Relaxed structures from a DFT study of Ti on Si's site at the C core of the Frank partial of vacancy type in SiC (P63mc)

They can include metastable forms and reference structures, such as a clean host or a free molecule. Learned potentials proposed many of the starting structures, and made any amorphous part.

The defect in the dipole's cell (C360Si359Ti), relaxed in r2SCAN:
720
Lattice="15.9459 -19.0004 0.0069 16.0182 19.0004 0.1043 0 0 12.3107" pbc="T T T"
Si 21.262 -10.876 0.045
C 15.935 -9.072 0.032
Si 19.472 -8.43 0.05
C 14.196 -6.489 0.048
C 21.251 -8.989 0.053
C 19.48 -6.543 0.071
Si 15.982 -5.929 0.067
Si 21.236 -5.862 0.075
C 16.031 -4.058 0.102
C 21.253 -3.997 0.094
C 10.713 -3.715 0.061
Si 17.794 -3.436 0.108
Si 12.551 -3.339 0.098
C 17.872 -1.564 0.148
Si 21.358 -0.913 0.15
C 8.987 2.873 0.119
Si 10.735 3.75 0.149
Si 21.248 3.989 0.146
Si 16.031 4.056 0.149
C 10.69 5.609 0.114
Si 7.118 5.763 0.067
C 21.275 5.85 0.107
C 16.009 5.929 0.122
Si 12.458 6.377 0.116
Si 17.77 6.57 0.115
C 7.126 7.667 0.064
C 12.468 8.255 0.096
C 17.768 8.462 0.091
Si 10.661 8.686 0.086
Si 15.991 9.078 0.091
C 10.664 10.567 0.065
C 12.692 -1.513 0.179
Si 10.981 -0.875 0.217
Si 16.132 -0.935 0.157
C 16.123 0.93 0.188
Si 14.387 1.55 0.2
Si 19.538 1.551 0.22
C 14.292 3.409 0.157
C 19.491 3.421 0.154
C 11.04 0.916 0.278
C 21.274 0.916 0.303
Si 9.223 1.028 0.348
Ti 6.446 0.29 1.134
C 25.258 0.461 1.346
C 8 -3.341 1.41
Si 4.453 -2.31 1.435
C 4.436 -0.396 1.396
Si 0.787 0.324 1.435
C 16.783 -16.751 1.476
C 18.618 -14.194 1.527
C 13.233 -14.038 1.503
Si 15.032 -13.488 1.517
C 15.042 -11.569 1.545
C 9.73 -11.101 1.519
Si 13.286 -10.823 1.538
C 7.945 -8.392 1.502
Si 11.514 -8.15 1.539
C 6.164 -5.683 1.481
Si 7.971 -5.24 1.465
C 2.623 -2.917 1.452
Si 24.228 -1.103 1.539
C 30.89 -0.306 1.542
Si 27.185 0.531 1.481
C 6.364 2.444 1.516
Si 2.667 2.882 1.482
Si 20.403 -13.5 1.556
C 20.399 -11.574 1.577
Si 18.606 -10.99 1.565
C 18.597 -9.091 1.583
C 13.266 -8.931 1.555
C 23.925 -8.741 1.602
Si 16.829 -8.454 1.578
Si 22.118 -8.3 1.597
C 16.844 -6.565 1.603
C 22.118 -6.433 1.611
C 11.521 -6.268 1.556
Si 18.609 -5.934 1.613
Si 13.34 -5.834 1.589
Si 23.866 -5.708 1.601
C 18.646 -4.062 1.641
C 13.398 -3.984 1.634
C 23.844 -3.888 1.598
Si 15.182 -3.418 1.646
Si 20.396 -3.403 1.641
Si 9.813 -3.023 1.599
Si 25.498 -2.975 1.593
C 29.109 -2.933 1.569
C 27.365 2.52 1.565
Si 29.187 3.026 1.579
Si 8.035 3.356 1.634
Si 23.877 3.799 1.578
C 8.041 5.251 1.619
C 23.932 5.645 1.589
Si 25.754 6.002 1.603
Si 9.78 6.111 1.645
Si 20.414 6.507 1.643
C 9.799 7.991 1.628
Si 7.982 8.382 1.607
C 15.123 8.422 1.634
C 20.417 8.388 1.622
Si 23.994 8.72 1.61
Si 13.329 8.942 1.631
Si 18.654 9.075 1.626
C 13.319 10.842 1.608
C 18.641 10.973 1.608
Si 11.511 11.301 1.603
Si 22.201 11.409 1.604
Si 16.856 11.631 1.605
C 11.496 13.216 1.59
C 16.838 13.55 1.586
Si 13.217 14.089 1.582
Si 18.635 14.168 1.581
Si 14.971 16.754 1.558
C 15.275 -1.553 1.693
C 20.49 -1.542 1.683
Si 13.548 -0.916 1.716
Si 18.731 -0.936 1.691
C 13.561 0.926 1.747
C 18.694 0.928 1.748
Si 16.957 1.562 1.727
C 11.677 3.322 1.699
C 16.894 3.438 1.692
C 22.092 3.359 1.689
Si 13.409 3.99 1.691
Si 18.64 4.055 1.689
C 13.371 5.841 1.66
C 18.64 5.93 1.657
Si 15.125 6.536 1.657
C 9.922 -1.182 1.769
Si 11.821 1.507 1.795
Si 22.167 1.514 1.881
C 8.699 -0.092 2.022
C 7.294 -0.644 2.648
Si 24.478 1.275 2.832
Si 7.181 -2.558 2.917
Si 3.549 0.298 2.929
C 14.04 -16.692 3.009
Si 15.873 -16.097 3.02
Si 12.382 -13.298 3.047
Si 8.848 -7.856 3.042
C 8.834 -5.96 3.022
Si 5.309 -4.959 3.014
C 5.343 -3.02 2.98
C 1.701 -0.324 2.971
C 28.058 -0.27 3.043
C 3.588 2.243 3.01
Si 5.402 2.955 3.04
C 15.913 -14.171 3.052
Si 17.712 -13.552 3.069
C 17.717 -11.632 3.097
C 12.384 -11.385 3.072
Si 15.942 -10.968 3.09
Si 21.262 -10.875 3.126
Si 10.637 -10.572 3.061
C 15.935 -9.072 3.11
C 21.251 -8.989 3.132
C 10.601 -8.681 3.071
Si 14.178 -8.366 3.101
Si 19.472 -8.43 3.128
Si 24.799 -8.037 3.142
C 14.196 -6.488 3.126
C 19.481 -6.542 3.149
C 24.8 -6.166 3.139
Si 15.982 -5.929 3.144
Si 10.661 -5.576 3.093
Si 26.521 -5.266 3.136
C 10.707 -3.709 3.138
Si 22.991 -3.315 3.136
C 26.493 -3.336 3.129
Si 28.158 -2.333 3.102
C 23.155 -1.419 3.11
Si 29.959 0.356 3.078
C 24.698 3.092 3.095
Si 26.543 3.324 3.114
C 5.373 4.908 3.098
C 26.601 5.246 3.138
Si 7.116 5.763 3.147
Si 23.074 6.327 3.14
C 7.126 7.667 3.145
C 23.076 8.201 3.147
C 10.664 10.567 3.144
C 21.303 10.842 3.146
C 15.973 10.98 3.149
Si 14.174 11.552 3.144
Si 19.536 11.582 3.144
C 14.146 13.493 3.125
C 19.525 13.499 3.124
Si 15.927 14.186 3.121
C 15.9 16.115 3.101
Si 17.724 16.748 3.09
Si 21.236 -5.862 3.153
C 16.031 -4.058 3.179
C 21.253 -3.997 3.172
Si 17.794 -3.436 3.186
Si 12.546 -3.338 3.174
C 17.872 -1.563 3.225
Si 16.131 -0.935 3.233
Si 21.358 -0.913 3.227
C 8.984 2.876 3.191
C 14.292 3.41 3.234
C 19.492 3.421 3.232
Si 10.73 3.751 3.225
Si 21.248 3.989 3.224
Si 16.031 4.056 3.227
C 10.689 5.609 3.191
C 21.275 5.85 3.184
C 16.009 5.929 3.199
Si 12.458 6.377 3.195
Si 17.77 6.57 3.192
C 12.468 8.255 3.174
C 17.768 8.462 3.169
Si 10.661 8.686 3.164
Si 21.32 8.953 3.157
Si 15.991 9.077 3.169
C 12.677 -1.51 3.25
Si 10.961 -0.875 3.292
C 11.019 0.913 3.349
C 16.122 0.93 3.265
Si 14.386 1.55 3.276
Si 19.539 1.551 3.297
C 21.275 0.916 3.38
Si 9.199 1.03 3.447
Si 6.312 0.239 4.296
C 4.473 -0.361 4.439
C 25.258 0.461 4.424
Si 7.971 -5.241 4.546
C 7.999 -3.342 4.494
C 2.624 -2.905 4.528
Si 4.453 -2.312 4.504
Si 0.78 0.324 4.513
C 16.78 -16.752 4.555
C 18.616 -14.195 4.605
C 13.233 -14.038 4.581
Si 15.031 -13.488 4.595
Si 20.4 -13.499 4.637
C 15.042 -11.569 4.623
C 9.73 -11.101 4.597
Si 18.605 -10.989 4.644
Si 13.286 -10.823 4.615
C 13.266 -8.931 4.632
C 7.945 -8.392 4.581
Si 11.514 -8.149 4.616
C 11.521 -6.267 4.632
C 6.164 -5.684 4.559
C 29.108 -2.933 4.647
Si 24.227 -1.103 4.617
C 30.886 -0.306 4.622
Si 27.185 0.531 4.559
C 6.34 2.299 4.562
C 27.365 2.52 4.643
Si 2.663 2.881 4.554
Si 14.97 16.754 4.636
C 20.398 -11.574 4.66
C 18.597 -9.091 4.66
C 23.925 -8.742 4.681
Si 16.829 -8.454 4.655
Si 22.118 -8.301 4.676
C 16.844 -6.565 4.68
C 22.118 -6.433 4.689
Si 18.61 -5.935 4.691
Si 13.34 -5.833 4.666
Si 23.866 -5.708 4.679
C 18.646 -4.062 4.718
C 13.398 -3.983 4.709
C 23.844 -3.888 4.676
Si 15.182 -3.418 4.722
Si 20.396 -3.403 4.719
Si 9.814 -3.018 4.682
Si 25.497 -2.975 4.671
Si 29.187 3.026 4.657
Si 8.034 3.314 4.707
Si 23.877 3.799 4.655
C 8.028 5.225 4.696
C 23.932 5.645 4.667
C 13.371 5.84 4.738
C 18.64 5.93 4.735
Si 25.754 6.002 4.681
Si 9.776 6.101 4.722
Si 15.125 6.536 4.734
Si 20.414 6.507 4.721
C 9.797 7.985 4.705
Si 7.982 8.381 4.685
C 15.123 8.422 4.712
C 20.416 8.388 4.701
Si 23.993 8.719 4.687
Si 13.329 8.942 4.709
Si 18.654 9.075 4.704
C 13.319 10.842 4.687
C 18.641 10.973 4.687
Si 11.511 11.301 4.681
Si 22.201 11.409 4.683
Si 16.857 11.632 4.683
C 11.496 13.216 4.668
C 16.84 13.554 4.664
Si 13.217 14.088 4.66
Si 18.637 14.171 4.657
C 15.272 -1.553 4.767
C 20.49 -1.542 4.76
Si 13.542 -0.916 4.788
Si 18.731 -0.936 4.768
C 13.558 0.926 4.82
C 18.694 0.928 4.825
Si 16.957 1.562 4.803
C 11.676 3.319 4.773
C 16.894 3.438 4.769
C 22.092 3.359 4.767
Si 13.408 3.989 4.768
Si 18.64 4.055 4.766
C 9.938 -1.182 4.865
Si 11.816 1.503 4.865
Si 22.166 1.514 4.958
C 8.754 -0.067 5.102
C 7.273 -0.556 5.665
Si 24.478 1.275 5.91
Si 7.178 -2.515 5.976
C 1.713 -0.325 6.042
Si 3.557 0.306 6.008
C 14.04 -16.692 6.088
Si 15.873 -16.097 6.098
C 15.912 -14.172 6.13
Si 17.711 -13.554 6.146
Si 12.382 -13.298 6.124
C 12.383 -11.385 6.15
Si 10.637 -10.572 6.139
C 10.601 -8.681 6.148
Si 8.848 -7.856 6.12
C 8.835 -5.959 6.099
Si 5.313 -4.952 6.089
C 5.345 -3.006 6.052
C 28.057 -0.27 6.122
C 3.583 2.239 6.087
Si 5.399 2.915 6.112
C 17.716 -11.634 6.175
Si 15.942 -10.968 6.168
Si 21.263 -10.878 6.204
C 15.936 -9.073 6.187
C 21.253 -8.991 6.21
Si 14.179 -8.367 6.178
Si 19.473 -8.431 6.206
Si 24.799 -8.037 6.22
C 14.197 -6.489 6.202
C 19.481 -6.543 6.227
C 24.8 -6.167 6.217
Si 15.982 -5.929 6.221
Si 21.236 -5.863 6.23
Si 10.662 -5.576 6.17
Si 26.522 -5.266 6.214
C 21.253 -3.997 6.25
C 10.711 -3.711 6.215
Si 22.991 -3.314 6.214
C 26.493 -3.336 6.207
Si 28.158 -2.333 6.181
C 23.154 -1.419 6.188
Si 29.958 0.356 6.157
C 24.697 3.092 6.173
Si 26.543 3.324 6.192
C 5.38 4.879 6.163
C 26.601 5.246 6.215
Si 7.116 5.752 6.223
Si 23.074 6.327 6.218
C 7.126 7.659 6.222
C 23.076 8.201 6.225
C 17.767 8.462 6.247
Si 10.66 8.683 6.242
Si 21.32 8.953 6.235
Si 15.991 9.078 6.247
C 10.663 10.565 6.222
C 21.303 10.843 6.224
C 15.974 10.981 6.226
Si 14.175 11.553 6.221
Si 19.538 11.584 6.221
C 14.147 13.494 6.203
C 19.528 13.504 6.201
Si 15.928 14.187 6.199
C 15.902 16.117 6.178
Si 17.726 16.75 6.169
C 16.031 -4.059 6.255
Si 17.795 -3.436 6.262
Si 12.55 -3.338 6.252
C 17.872 -1.564 6.301
C 12.689 -1.512 6.33
Si 16.132 -0.935 6.308
Si 21.358 -0.913 6.305
C 16.122 0.93 6.34
Si 14.386 1.55 6.35
C 8.986 2.867 6.271
C 14.292 3.409 6.311
C 19.491 3.421 6.31
Si 10.732 3.747 6.302
Si 21.248 3.989 6.302
Si 16.031 4.056 6.304
C 10.688 5.605 6.268
C 21.275 5.849 6.262
C 16.009 5.929 6.277
Si 12.457 6.375 6.272
Si 17.77 6.57 6.27
C 12.468 8.254 6.251
Si 10.977 -0.873 6.374
C 11.039 0.916 6.432
Si 19.538 1.551 6.375
C 21.274 0.916 6.458
Si 9.219 1.025 6.533
Si 6.347 0.236 7.37
C 4.49 -0.357 7.512
C 25.258 0.461 7.502
C 16.783 -16.752 7.633
C 6.167 -5.678 7.635
Si 7.973 -5.229 7.618
C 8.002 -3.322 7.56
C 2.629 -2.902 7.606
Si 4.458 -2.307 7.581
Si 0.789 0.324 7.59
Si 27.185 0.531 7.637
C 6.347 2.289 7.642
Si 2.664 2.879 7.635
C 18.617 -14.198 7.682
C 13.232 -14.038 7.659
Si 15.031 -13.488 7.673
Si 20.406 -13.515 7.71
C 15.041 -11.569 7.701
C 20.401 -11.584 7.734
C 9.73 -11.101 7.674
Si 18.607 -10.994 7.721
Si 13.286 -10.823 7.693
C 18.598 -9.094 7.738
C 13.267 -8.931 7.71
Si 16.83 -8.455 7.733
C 7.944 -8.392 7.658
Si 11.515 -8.15 7.693
C 11.523 -6.269 7.708
Si 13.342 -5.834 7.743
Si 25.497 -2.974 7.749
C 29.11 -2.933 7.725
Si 24.227 -1.103 7.695
C 30.892 -0.306 7.699
C 27.365 2.52 7.721
Si 29.187 3.026 7.735
Si 23.877 3.799 7.733
C 23.932 5.645 7.745
C 11.496 13.216 7.746
C 16.842 13.555 7.741
Si 13.218 14.089 7.738
Si 18.64 14.173 7.736
Si 14.972 16.755 7.715
C 23.925 -8.744 7.757
Si 22.119 -8.301 7.753
C 16.844 -6.566 7.758
C 22.118 -6.433 7.766
Si 18.61 -5.935 7.768
Si 23.866 -5.708 7.757
C 18.646 -4.062 7.796
C 13.401 -3.985 7.785
C 23.843 -3.888 7.754
Si 15.185 -3.418 7.799
Si 20.396 -3.403 7.796
Si 9.821 -3.016 7.757
C 15.281 -1.554 7.844
C 20.489 -1.542 7.837
Si 18.73 -0.937 7.845
Si 8.036 3.31 7.785
C 16.894 3.438 7.847
C 22.091 3.359 7.845
Si 13.41 3.99 7.845
Si 18.64 4.055 7.844
C 8.028 5.22 7.774
C 13.371 5.841 7.815
C 18.64 5.93 7.813
Si 25.753 6.002 7.758
Si 9.776 6.099 7.8
Si 15.125 6.536 7.812
Si 20.414 6.507 7.799
C 9.797 7.983 7.783
Si 7.982 8.378 7.762
C 15.123 8.422 7.79
C 20.416 8.389 7.778
Si 23.993 8.72 7.765
Si 13.329 8.942 7.786
Si 18.655 9.076 7.782
C 13.319 10.842 7.764
C 18.641 10.975 7.764
Si 11.511 11.3 7.758
Si 22.203 11.412 7.76
Si 16.858 11.633 7.761
C 9.955 -1.184 7.943
Si 13.556 -0.917 7.865
C 13.569 0.925 7.898
C 18.693 0.928 7.903
Si 11.831 1.507 7.943
Si 16.956 1.561 7.88
C 11.678 3.321 7.852
Si 22.166 1.514 8.036
C 8.766 -0.077 8.179
C 7.293 -0.565 8.735
Si 24.478 1.275 8.988
C 5.351 -3.004 9.13
Si 7.188 -2.516 9.057
C 1.722 -0.324 9.12
Si 3.571 0.306 9.089
C 14.041 -16.691 9.165
Si 15.875 -16.097 9.177
C 15.913 -14.172 9.208
Si 17.712 -13.554 9.224
Si 12.382 -13.298 9.202
C 12.383 -11.385 9.227
Si 15.942 -10.969 9.245
Si 10.637 -10.572 9.216
C 10.602 -8.681 9.226
Si 8.849 -7.856 9.195
C 8.838 -5.959 9.172
Si 10.665 -5.579 9.245
Si 5.316 -4.95 9.167
C 28.059 -0.27 9.199
Si 29.96 0.356 9.234
C 3.589 2.238 9.167
Si 5.404 2.908 9.195
C 5.383 4.874 9.242
Si 17.731 16.751 9.248
C 17.716 -11.635 9.252
Si 21.264 -10.878 9.279
C 15.936 -9.073 9.265
C 21.253 -8.991 9.286
Si 14.179 -8.367 9.256
Si 19.473 -8.431 9.283
Si 24.799 -8.037 9.297
C 14.197 -6.489 9.281
C 19.481 -6.543 9.304
C 24.8 -6.167 9.295
Si 15.982 -5.929 9.299
Si 21.236 -5.863 9.308
Si 26.522 -5.266 9.291
C 16.031 -4.059 9.334
C 21.252 -3.997 9.327
C 10.718 -3.716 9.289
Si 17.795 -3.436 9.341
Si 12.556 -3.34 9.328
Si 22.991 -3.314 9.292
C 26.493 -3.336 9.285
Si 28.159 -2.332 9.258
C 23.154 -1.418 9.266
C 8.989 2.864 9.35
C 24.697 3.092 9.251
Si 26.543 3.324 9.269
C 26.601 5.246 9.293
C 10.689 5.605 9.347
Si 7.117 5.751 9.301
C 21.275 5.849 9.34
Si 23.074 6.328 9.296
Si 12.458 6.376 9.35
Si 17.77 6.57 9.348
C 7.126 7.658 9.299
C 23.076 8.201 9.302
C 12.468 8.254 9.329
C 17.768 8.462 9.325
Si 10.66 8.683 9.319
Si 21.321 8.954 9.313
Si 15.991 9.078 9.324
C 10.663 10.565 9.299
C 21.304 10.844 9.301
C 15.974 10.981 9.304
Si 14.175 11.553 9.299
Si 19.539 11.585 9.299
C 14.148 13.495 9.28
C 19.53 13.506 9.279
Si 15.93 14.188 9.277
C 15.905 16.118 9.256
C 17.873 -1.564 9.38
C 12.706 -1.516 9.404
Si 11.002 -0.875 9.444
Si 16.133 -0.936 9.388
Si 21.357 -0.913 9.383
C 16.124 0.929 9.42
Si 14.388 1.549 9.43
C 14.292 3.409 9.389
C 19.491 3.421 9.387
Si 10.735 3.747 9.38
Si 21.248 3.989 9.379
Si 16.031 4.056 9.382
C 16.01 5.929 9.354
C 11.054 0.915 9.506
C 21.274 0.916 9.535
Si 19.537 1.551 9.452
Si 9.239 1.024 9.6
Si 6.372 0.217 10.453
C 8.015 -3.341 10.632
C 4.507 -0.358 10.597
C 25.258 0.461 10.58
C 16.785 -16.752 10.711
C 13.233 -14.038 10.737
C 7.946 -8.391 10.735
C 6.168 -5.678 10.713
Si 7.977 -5.238 10.693
C 2.633 -2.901 10.684
Si 4.465 -2.309 10.662
Si 0.791 0.324 10.668
Si 27.185 0.531 10.714
C 6.357 2.292 10.737
Si 2.669 2.879 10.716
C 18.618 -14.197 10.759
Si 15.031 -13.488 10.75
Si 20.402 -13.504 10.783
C 15.042 -11.569 10.778
C 20.399 -11.577 10.807
C 9.73 -11.1 10.752
Si 18.606 -10.991 10.797
Si 13.286 -10.823 10.771
C 18.597 -9.091 10.815
C 13.266 -8.931 10.788
C 23.925 -8.742 10.834
Si 16.829 -8.455 10.81
Si 22.118 -8.301 10.83
Si 11.515 -8.15 10.771
C 16.844 -6.565 10.836
C 22.118 -6.433 10.844
C 11.522 -6.269 10.787
Si 18.61 -5.935 10.846
Si 13.341 -5.834 10.822
Si 23.866 -5.708 10.834
C 23.843 -3.888 10.831
Si 9.832 -3.026 10.828
Si 25.497 -2.975 10.826
C 29.11 -2.932 10.802
Si 24.227 -1.103 10.772
C 30.893 -0.306 10.775
C 27.365 2.52 10.798
Si 29.187 3.026 10.812
Si 23.877 3.799 10.811
C 23.932 5.645 10.822
Si 25.754 6.002 10.836
Si 7.982 8.38 10.838
Si 23.994 8.72 10.842
C 13.319 10.842 10.841
C 18.642 10.975 10.841
Si 11.511 11.301 10.835
Si 22.203 11.412 10.837
Si 16.859 11.633 10.839
C 11.496 13.216 10.823
C 16.843 13.556 10.819
Si 13.218 14.089 10.816
Si 18.641 14.173 10.814
Si 14.973 16.755 10.792
C 18.646 -4.062 10.874
C 13.4 -3.984 10.866
Si 15.184 -3.418 10.879
Si 20.396 -3.403 10.874
C 15.279 -1.554 10.926
C 20.49 -1.542 10.916
Si 13.552 -0.918 10.948
Si 18.731 -0.937 10.924
Si 8.04 3.315 10.865
C 11.679 3.321 10.931
C 16.894 3.438 10.925
C 22.091 3.359 10.922
Si 13.41 3.99 10.924
Si 18.64 4.055 10.922
C 8.03 5.224 10.852
C 13.372 5.841 10.893
C 18.64 5.93 10.89
Si 9.778 6.101 10.878
Si 15.125 6.536 10.889
Si 20.414 6.507 10.876
C 9.797 7.984 10.861
C 15.123 8.422 10.867
C 20.417 8.389 10.855
Si 13.329 8.942 10.863
Si 18.655 9.076 10.859
C 9.992 -1.196 11
C 13.568 0.925 10.98
C 18.694 0.928 10.981
Si 11.83 1.507 11.024
Si 16.957 1.562 10.96
Si 22.166 1.514 11.113
C 8.81 -0.116 11.225
C 7.397 -0.631 11.744
Si 7.2 -2.532 12.125
Si 24.478 1.275 12.065
C 14.041 -16.691 12.242
Si 5.316 -4.949 12.246
C 5.355 -3.003 12.21
C 1.718 -0.325 12.196
Si 3.575 0.301 12.182
C 3.596 2.243 12.249
Si 15.875 -16.097 12.254
C 15.914 -14.171 12.285
Si 17.713 -13.553 12.301
Si 12.382 -13.298 12.28
C 17.717 -11.633 12.329
C 12.384 -11.385 12.305
Si 15.942 -10.968 12.322
Si 10.637 -10.572 12.294
C 10.601 -8.681 12.304
Si 14.178 -8.367 12.334
Si 8.848 -7.856 12.274
C 8.836 -5.959 12.253
Si 10.663 -5.579 12.326
Si 28.158 -2.332 12.335
C 23.155 -1.418 12.344
C 28.059 -0.27 12.276
Si 29.96 0.356 12.311
Si 5.409 2.949 12.284
C 24.697 3.092 12.328
Si 26.543 3.324 12.347
C 5.376 4.904 12.312
C 15.904 16.117 12.333
Si 17.731 16.748 12.327
Si 24.799 -8.037 12.375
C 24.8 -6.166 12.372
Si 26.522 -5.266 12.368
Si 22.991 -3.314 12.369
C 26.493 -3.336 12.362
C 26.601 5.246 12.371
Si 23.074 6.328 12.373
C 23.076 8.201 12.38
Si 21.321 8.953 12.39
C 21.304 10.843 12.378
C 15.974 10.98 12.38
Si 14.175 11.553 12.376
Si 19.539 11.585 12.376
C 14.147 13.494 12.357
C 19.53 13.505 12.356
Si 15.929 14.187 12.354
